Relaxed structures: Pnna BiNbO4(010) on C2/c SnNb2O6(100)

1 cell of BiNbO4(010) on 1 of SnNb2O6(100), with [001] along [010]; the film is strained by −2.1% and −2.3% in the plane and +1.2% along its normal. The learned potential PET-MAD placed the film on the substrate, for up to three pairs of terminations. DFT then relaxed up to 6 Å on each side of the interface, with the rest of the substrate held and the rest of the film rigid, and the same atoms of each slab alone.

The interface (8 Bi, 20 Nb, 68 O and 6 Sn atoms), relaxed in r2SCAN+rVV10:
102
Lattice="4.8764 0 0 0 5.5504 0 0 0 61.44" pbc="T T F"
Sn 1.002 0.714 6.606
O 1.975 4.568 7.379
O 2.613 1.699 7.5
O 4.797 0.149 8.456
O 0.109 2.809 8.548
Nb 1.266 4.153 9.015
Nb 3.534 1.459 9.051
O 2.186 0.389 9.941
O 2.714 3.182 9.914
O 0.252 4.394 10.916
O 4.595 1.603 10.976
Nb 1.17 0.624 11.818
Nb 3.706 3.399 11.818
O 2.236 2.053 12.276
O 2.641 4.829 12.276
O 0.387 0.192 13.475
O 4.489 2.967 13.475
Sn 3.736 1.088 14.711
Sn 1.141 3.863 14.711
O 0.387 1.984 15.947
O 4.489 4.759 15.947
O 2.236 0.122 17.146
O 2.641 2.897 17.146
Nb 1.17 1.551 17.604
Nb 3.706 4.326 17.604
O 4.569 0.594 18.454
O 0.307 3.369 18.454
O 2.131 1.731 19.507
O 2.745 4.506 19.507
Nb 3.608 0.774 20.357
Nb 1.268 3.55 20.357
O 4.674 2.203 20.815
O 0.203 4.978 20.815
O 2.825 0.342 22.014
O 2.051 3.117 22.014
Sn 1.298 1.238 23.25
Sn 3.579 4.013 23.25
O 2.825 2.134 24.486
O 2.051 4.909 24.486
O 4.674 0.272 25.685
O 0.203 3.047 25.685
Nb 3.61 1.701 26.144
Nb 1.269 4.474 26.143
O 2.129 0.745 26.988
O 2.741 3.518 27
O 4.569 1.88 28.04
O 0.317 4.648 28.051
Nb 1.171 0.923 28.887
Nb 3.706 3.705 28.902
O 2.231 2.348 29.37
O 2.667 5.155 29.365
O 0.387 0.502 30.54
O 4.458 3.255 30.549
Bi 3.698 1.295 31.859
Sn 1.106 4.071 31.88
O 4.418 5.04 32.94
O 0.364 2.27 32.959
O 2.66 1.067 34.078
O 2.138 3.831 34.16
Nb 3.615 4.798 34.746
Nb 1.198 2.031 34.761
O 0.173 0.64 35.435
O 4.633 3.409 35.439
O 1.952 2.503 36.543
O 2.85 5.3 36.524
Bi 3.547 1.627 37.656
Bi 1.281 4.402 37.66
O 2.024 0.706 38.837
O 2.803 3.481 38.839
O 4.831 2.275 39.908
O 4.876 5.05 39.911
Nb 1.196 1.101 40.609
Nb 3.63 3.876 40.607
O 2.478 2.237 41.31
O 2.352 5.013 41.311
O 0.361 0.725 42.383
O 4.466 3.498 42.384
Bi 3.718 1.654 43.559
Bi 1.107 4.425 43.564
O 0.366 2.569 44.739
O 4.461 5.347 44.741
O 2.441 1.01 45.816
O 2.381 3.787 45.815
Nb 1.192 2.179 46.514
Nb 3.634 4.955 46.512
O 4.793 1.037 47.215
O 0.03 3.81 47.213
O 2.027 2.556 48.291
O 2.802 5.329 48.294
Bi 3.547 1.627 49.466
Bi 1.281 4.402 49.47
O 2.932 3.575 50.532
O 1.952 0.758 50.604
O 0.269 2.743 51.667
O 4.589 5.508 51.714
Nb 3.734 3.988 52.326
Nb 1.252 1.307 52.402
O 2.742 2.228 52.867
O 2.091 4.894 52.942
O 0.656 1.058 54.246
O 4.396 3.955 54.157
Bi 1.265 4.742 54.856

The strained slab of Pnna BiNbO4(010) alone (8 Bi, 8 Nb and 32 O atoms), relaxed in r2SCAN+rVV10:
48
Lattice="4.8764 0 0 0 5.5504 0 0 0 35.84" pbc="T T F"
Bi 3.56 1.333 6.644
O 4.187 5.009 7.231
O 0.45 2.097 7.315
O 2.749 1.159 8.553
O 2.109 3.803 8.578
Nb 3.57 4.75 9.069
Nb 1.078 2.064 9.167
O 0.257 0.528 9.767
O 4.57 3.311 9.812
O 1.914 2.484 10.944
O 2.872 5.295 10.867
Bi 3.55 1.637 12.014
Bi 1.285 4.412 12.018
O 2.028 0.716 13.195
O 2.807 3.491 13.197
O 4.834 2.286 14.266
O 0.003 5.061 14.268
Nb 1.2 1.111 14.967
Nb 3.634 3.886 14.965
O 2.482 2.247 15.668
O 2.356 5.023 15.668
O 0.365 0.736 16.741
O 4.47 3.508 16.742
Bi 3.722 1.664 17.916
Bi 1.11 4.435 17.922
O 0.37 2.58 19.096
O 4.465 5.357 19.099
O 2.445 1.02 20.174
O 2.385 3.797 20.173
Nb 1.196 2.19 20.872
Nb 3.637 4.965 20.87
O 4.797 1.047 21.573
O 0.034 3.82 21.571
O 2.03 2.567 22.649
O 2.805 5.339 22.651
Bi 3.55 1.637 23.824
Bi 1.285 4.412 23.828
O 2.935 3.585 24.889
O 1.955 0.768 24.962
O 0.273 2.753 26.024
O 4.593 5.518 26.071
Nb 3.738 3.999 26.684
Nb 1.256 1.317 26.759
O 2.746 2.238 27.224
O 2.095 4.905 27.3
O 4.4 3.965 28.515
O 0.659 1.069 28.604
Bi 1.268 4.753 29.214
